Relaxed structures: Ba0.5Pb0.5SnO3/BaSnO3 on SrHfO3(001)

Each layer is strained to the substrate's lattice, and an alloy is one ordered cell. In a superlattice, the layers' middles were held while the interfaces relaxed.

Bulk Ba0.5Pb0.5SnO3, strained in its (001) plane, started from a⁻a⁻c⁺ tilts (Ba0.5Pb0.5SnO3), relaxed in r2SCAN:
{"group": "P2_1/m", "cell": {"a": 5.78, "b": 8.26, "c": 5.78, "beta": 90.0}, "sites": [["Ba", "2e", 0.494, 0.25, 0.0061], ["O", "2e", 0.0185, 0.75, 0.0385], ["O", "2e", 0.4613, 0.75, 0.4816], ["O", "4f", 0.2296, 0.0192, 0.2704], ["O", "4f", 0.2696, 0.0001, 0.7696], ["Pb", "2e", 0.023, 0.75, 0.4769], ["Sn", "2a", 0, 0, 0], ["Sn", "2d", 0.5, 0, 0.5]]}

Bulk Ba0.5Pb0.5SnO3, strained in its (001) plane, started from a⁻a⁻c⁻ tilts (Ba0.5Pb0.5SnO3), relaxed in r2SCAN:
{"group": "P2/c", "cell": {"a": 5.78, "b": 5.78, "c": 8.264, "beta": 90.2}, "sites": [["Ba", "2e", 0, 0.4979, 0.25], ["O", "2e", 0, 0.0171, 0.75], ["O", "2f", 0.5, 0.4625, 0.75], ["O", "4g", 0.2235, 0.277, 0.0075], ["O", "4g", 0.2794, 0.221, 0.4907], ["Pb", "2f", 0.5, 0.0206, 0.75], ["Sn", "2a", 0, 0, 0], ["Sn", "2b", 0.5, 0.5, 0]]}

A superlattice of the two layers (18 Ba, 72 O, 6 Pb and 24 Sn atoms), relaxed in r2SCAN:
120
Lattice="5.78 0 0 0 5.78 0 0 0 49.7523" pbc="T T T"
O 4.326 4.345 0.05
Ba 2.918 5.75 2.03
O 0.072 0.191 2.064
Pb 0.168 2.715 2.078
O 2.697 2.823 2.064
O 4.506 4.165 4.013
O 4.175 1.286 4.124
Sn 2.896 2.895 4.126
O 1.607 4.498 4.129
Sn 5.776 5.773 4.127
O 1.269 1.621 4.231
Ba 2.854 0.037 6.199
O 3.102 2.983 6.193
Pb 5.64 3.029 6.186
O 5.685 5.571 6.193
O 1.327 1.563 8.101
Sn 0 0 8.26
O 4.222 1.332 8.261
Sn 2.89 2.89 8.26
O 1.558 4.448 8.259
O 4.453 4.217 8.418
O 0.107 0.223 10.325
Pb 0.133 2.756 10.325
O 2.666 2.784 10.325
Ba 2.925 5.745 10.325
O 4.453 4.217 12.231
Sn 0 0 12.39
O 4.222 1.332 12.389
Sn 2.89 2.89 12.39
O 1.558 4.448 12.39
O 1.327 1.563 12.548
Ba 2.855 0.035 14.455
O 3.114 2.996 14.455
Pb 5.647 3.024 14.455
O 5.673 5.557 14.455
O 1.337 1.554 16.383
O 4.23 1.338 16.516
Sn 2.894 2.891 16.52
O 1.555 4.444 16.514
Sn -0.001 5.776 16.52
O 4.443 4.228 16.668
O 0.091 0.211 18.59
Pb 0.149 2.738 18.592
O 2.68 2.8 18.59
Ba 2.929 5.741 18.581
O 4.505 4.167 20.555
Sn 0.006 0.003 20.658
O 4.181 1.29 20.66
Sn 2.885 2.885 20.657
O 1.606 4.495 20.658
O 1.279 1.613 20.767
O 3.086 2.966 22.72
Pb 5.608 3.054 22.707
O 5.71 5.585 22.721
Ba 2.865 0.024 22.755
O 1.478 1.414 24.74
Sn 5.779 0.012 24.794
O 4.35 1.461 24.795
Sn 2.879 2.893 24.795
O 1.435 4.327 24.804
O 4.331 4.341 24.847
O 0.021 0.028 26.873
O 2.868 2.867 26.873
Ba 5.776 2.894 26.861
Ba 2.891 5.778 26.881
O 4.338 4.333 28.931
Sn 0.001 0.003 28.953
O 1.442 1.448 28.974
O 4.331 1.443 28.955
Sn 2.888 2.889 28.953
O 1.448 4.34 28.951
Ba 2.89 0 31.034
Ba 0 2.891 31.032
O 2.896 2.897 31.034
O 5.773 5.774 31.033
Sn 0 0 33.114
O 1.445 1.445 33.113
O 4.335 1.445 33.114
Sn 2.89 2.89 33.114
O 1.445 4.335 33.113
O 4.335 4.335 33.114
O 0.001 0 35.193
Ba 2.89 0 35.193
Ba 0 2.89 35.193
O 2.889 2.89 35.193
Sn 0 0 37.273
O 1.445 1.445 37.274
O 4.335 1.445 37.272
Sn 2.89 2.89 37.273
O 1.445 4.335 37.274
O 4.335 4.335 37.272
Ba 2.89 0 39.353
O 5.779 0 39.353
Ba 0 2.89 39.353
O 2.891 2.89 39.353
Sn 0.001 0.001 41.431
O 1.443 1.448 41.425
O 4.333 1.443 41.433
Sn 2.889 2.89 41.431
O 1.448 4.338 41.431
O 4.338 4.333 41.439
O 0.01 0.008 43.51
Ba 2.891 0 43.508
Ba 0 2.891 43.511
O 2.881 2.883 43.51
O 1.453 1.438 45.612
O 4.344 1.453 45.586
Sn 2.892 2.891 45.588
O 1.438 4.328 45.591
O 4.326 4.345 45.568
Sn 5.779 5.779 45.588
Ba 2.889 0 47.658
Ba 0.004 2.885 47.678
O 2.915 2.911 47.667
O 5.757 5.762 47.667
O 4.324 1.434 49.737
O 1.422 1.47 49.699
Sn 2.901 2.889 49.744
O 1.461 4.352 49.728
Sn 0.002 5.77 49.743
